Relaxed structures: La3CuO6

In La3CuO6, every Cu atom was replaced by Ag or Au. Each began in the structure of La3CuO6, and the atoms and the lattice relaxed within its symmetry.

La3CuO6 (P2/m), relaxed in r2SCAN (VASP):
{"group": "P2/m", "cell": {"a": 3.977, "b": 5.607, "c": 6.847, "beta": 103.68}, "sites": [["Cu", "1c", 0, 0, 0.5], ["La", "1a", 0, 0, 0], ["La", "2n", 0.3857, 0.5, 0.7194], ["O", "2j", 0.5, 0.2545, 0], ["O", "4o", 0.1304, 0.2378, 0.3434]]}

La3CuO6 (P2/m), relaxed in PBEsol (VASP):
{"group": "P2/m", "cell": {"a": 3.948, "b": 5.566, "c": 6.784, "beta": 103.76}, "sites": [["Cu", "1c", 0, 0, 0.5], ["La", "1a", 0, 0, 0], ["La", "2n", 0.3867, 0.5, 0.7186], ["O", "2j", 0.5, 0.2539, 0], ["O", "4o", 0.1321, 0.2391, 0.3429]]}

La3CuO6 (P2/m), relaxed in vdW-DF2 (SIESTA):
{"group": "P2/m", "cell": {"a": 4.066, "b": 5.768, "c": 7.076, "beta": 103.48}, "sites": [["Cu", "1c", 0, 0, 0.5], ["La", "1a", 0, 0, 0], ["La", "2n", 0.3839, 0.5, 0.7218], ["O", "2j", 0.5, 0.2542, 0], ["O", "4o", 0.1295, 0.2414, 0.3402]]}

La3AgO6 (P2/m), relaxed in r2SCAN (VASP):
{"group": "P2/m", "cell": {"a": 3.973, "b": 5.751, "c": 6.974, "beta": 104.18}, "sites": [["Ag", "1c", 0, 0, 0.5], ["La", "1a", 0, 0, 0], ["La", "2n", 0.3855, 0.5, 0.7259], ["O", "2j", 0.5, 0.2538, 0], ["O", "4o", 0.138, 0.249, 0.3331]]}

La3AgO6 (P2/m), relaxed in PBEsol (VASP):
{"group": "P2/m", "cell": {"a": 3.944, "b": 5.704, "c": 6.906, "beta": 104.24}, "sites": [["Ag", "1c", 0, 0, 0.5], ["La", "1a", 0, 0, 0], ["La", "2n", 0.386, 0.5, 0.7251], ["O", "2j", 0.5, 0.2533, 0], ["O", "4o", 0.139, 0.2496, 0.3328]]}

La3AgO6 (P2/m), relaxed in vdW-DF2 (SIESTA):
{"group": "P2/m", "cell": {"a": 4.054, "b": 5.923, "c": 7.245, "beta": 103.74}, "sites": [["Ag", "1c", 0, 0, 0.5], ["La", "1a", 0, 0, 0], ["La", "2n", 0.3853, 0.5, 0.7299], ["O", "2j", 0.5, 0.2538, 0], ["O", "4o", 0.1346, 0.2523, 0.3277]]}

La3AuO6 (P2/m), relaxed in PBEsol (VASP):
{"group": "P2/m", "cell": {"a": 3.959, "b": 5.704, "c": 6.909, "beta": 104.29}, "sites": [["Au", "1c", 0, 0, 0.5], ["La", "1a", 0, 0, 0], ["La", "2n", 0.3863, 0.5, 0.7255], ["O", "2j", 0.5, 0.253, 0], ["O", "4o", 0.1397, 0.2505, 0.3329]]}

La3AuO6 (P2/m), relaxed in vdW-DF2 (SIESTA):
{"group": "P2/m", "cell": {"a": 4.064, "b": 5.914, "c": 7.248, "beta": 103.61}, "sites": [["Au", "1c", 0, 0, 0.5], ["La", "1a", 0, 0, 0], ["La", "2n", 0.3863, 0.5, 0.7303], ["O", "2j", 0.5, 0.2538, 0], ["O", "4o", 0.1333, 0.2524, 0.3276]]}

La3AgO6 (P2/m), held on the lattice of La3CuO6, relaxed in r2SCAN (VASP):
{"group": "P2/m", "cell": {"a": 3.977, "b": 5.607, "c": 6.847, "beta": 103.68}, "sites": [["Ag", "1c", 0, 0, 0.5], ["La", "1a", 0, 0, 0], ["La", "2n", 0.3817, 0.5, 0.7233], ["O", "2j", 0.5, 0.2521, 0], ["O", "4o", 0.1433, 0.2505, 0.3326]]}

La3AgO6 (P2/m), held on the lattice of La3CuO6, relaxed in PBEsol (VASP):
{"group": "P2/m", "cell": {"a": 3.948, "b": 5.566, "c": 6.784, "beta": 103.76}, "sites": [["Ag", "1c", 0, 0, 0.5], ["La", "1a", 0, 0, 0], ["La", "2n", 0.3819, 0.5, 0.7226], ["O", "2j", 0.5, 0.2516, 0], ["O", "4o", 0.1444, 0.251, 0.3323]]}

La3AgO6 (P2/m), held on the lattice of La3CuO6, relaxed in vdW-DF2 (SIESTA):
{"group": "P2/m", "cell": {"a": 4.066, "b": 5.768, "c": 7.074, "beta": 103.49}, "sites": [["Ag", "1c", 0, 0, 0.5], ["La", "1a", 0, 0, 0], ["La", "2n", 0.3805, 0.5, 0.7263], ["O", "2j", 0.5, 0.2517, 0], ["O", "4o", 0.1411, 0.2538, 0.3282]]}
